Relaxed structures: MgGe2

The crystal structure of MgGe2 was changed from R-3m to MoSi2 type or AlB2 type. The composition was held, and the atoms and the lattice relaxed within each structure's symmetry.

MgGe2 (R-3m), relaxed in PBEsol (VASP):
{"group": "R-3m", "cell": {"a": 3.908, "c": 14.024}, "sites": [["Ge", "6c", 0, 0, 0.2086], ["Mg", "3a", 0, 0, 0]]}

MgGe2 (R-3m), relaxed in WC (GPAW):
{"group": "R-3m", "cell": {"a": 3.921, "c": 14.063}, "sites": [["Ge", "6c", 0, 0, 0.2086], ["Mg", "3a", 0, 0, 0]]}

MgGe2 (R-3m), relaxed in MS-B86bl (VASP):
{"group": "R-3m", "cell": {"a": 3.93, "c": 14.105}, "sites": [["Ge", "6c", 0, 0, 0.2086], ["Mg", "3a", 0, 0, 0]]}

MgGe2 (R-3m), relaxed in HSE06 (VASP):
{"group": "R-3m", "cell": {"a": 3.918, "c": 14.153}, "sites": [["Ge", "6c", 0, 0, 0.2075], ["Mg", "3a", 0, 0, 0]]}

MgGe2 (R-3m), relaxed in LDA (SIESTA):
{"group": "R-3m", "cell": {"a": 3.908, "c": 13.953}, "sites": [["Ge", "6c", 0, 0, 0.2093], ["Mg", "3a", 0, 0, 0]]}

MgGe2 (I4/mmm), relaxed in PBEsol (VASP):
{"group": "I4/mmm", "cell": {"a": 3.521, "c": 9.095}, "sites": [["Ge", "4e", 0, 0, 0.3182], ["Mg", "2a", 0, 0, 0]]}

MgGe2 (I4/mmm), relaxed in r2SCAN (VASP):
{"group": "I4/mmm", "cell": {"a": 3.551, "c": 9.028}, "sites": [["Ge", "4e", 0, 0, 0.3157], ["Mg", "2a", 0, 0, 0]]}

MgGe2 (I4/mmm), relaxed in MS-B86bl (VASP):
{"group": "I4/mmm", "cell": {"a": 3.526, "c": 9.228}, "sites": [["Ge", "4e", 0, 0, 0.319], ["Mg", "2a", 0, 0, 0]]}

MgGe2 (I4/mmm), relaxed in LDA (SIESTA):
{"group": "I4/mmm", "cell": {"a": 3.503, "c": 9.077}, "sites": [["Ge", "4e", 0, 0, 0.3184], ["Mg", "2a", 0, 0, 0]]}

MgGe2 (P6/mmm), unstable to distortion according to a learned potential, relaxed in PBEsol (VASP):
{"group": "P6/mmm", "cell": {"a": 4.661, "c": 2.995}, "sites": [["Ge", "2d", "1/3", "2/3", 0.5], ["Mg", "1a", 0, 0, 0]]}

MgGe2 (P6/mmm), unstable to distortion according to a learned potential, relaxed in WC (GPAW):
{"group": "P6/mmm", "cell": {"a": 4.678, "c": 2.996}, "sites": [["Ge", "2d", "1/3", "2/3", 0.5], ["Mg", "1a", 0, 0, 0]]}

MgGe2 (P6/mmm), unstable to distortion according to a learned potential, relaxed in r2SCAN (VASP):
{"group": "P6/mmm", "cell": {"a": 4.661, "c": 3.006}, "sites": [["Ge", "2d", "1/3", "2/3", 0.5], ["Mg", "1a", 0, 0, 0]]}

MgGe2 (P6/mmm), unstable to distortion according to a learned potential, relaxed in MS-B86bl (VASP):
{"group": "P6/mmm", "cell": {"a": 4.689, "c": 3.036}, "sites": [["Ge", "2d", "1/3", "2/3", 0.5], ["Mg", "1a", 0, 0, 0]]}

MgGe2 (P6/mmm), unstable to distortion according to a learned potential, relaxed in HSE06 (VASP) (doubtful: it relaxed to a cell whose proportions differ from the given one's by over 8%):
{"group": "P6/mmm", "cell": {"a": 4.807, "c": 2.817}, "sites": [["Ge", "2d", "1/3", "2/3", 0.5], ["Mg", "1a", 0, 0, 0]]}

MgGe2 (P6/mmm), unstable to distortion according to a learned potential, relaxed in LDA (SIESTA):
{"group": "P6/mmm", "cell": {"a": 4.658, "c": 2.983}, "sites": [["Ge", "2d", "1/3", "2/3", 0.5], ["Mg", "1a", 0, 0, 0]]}
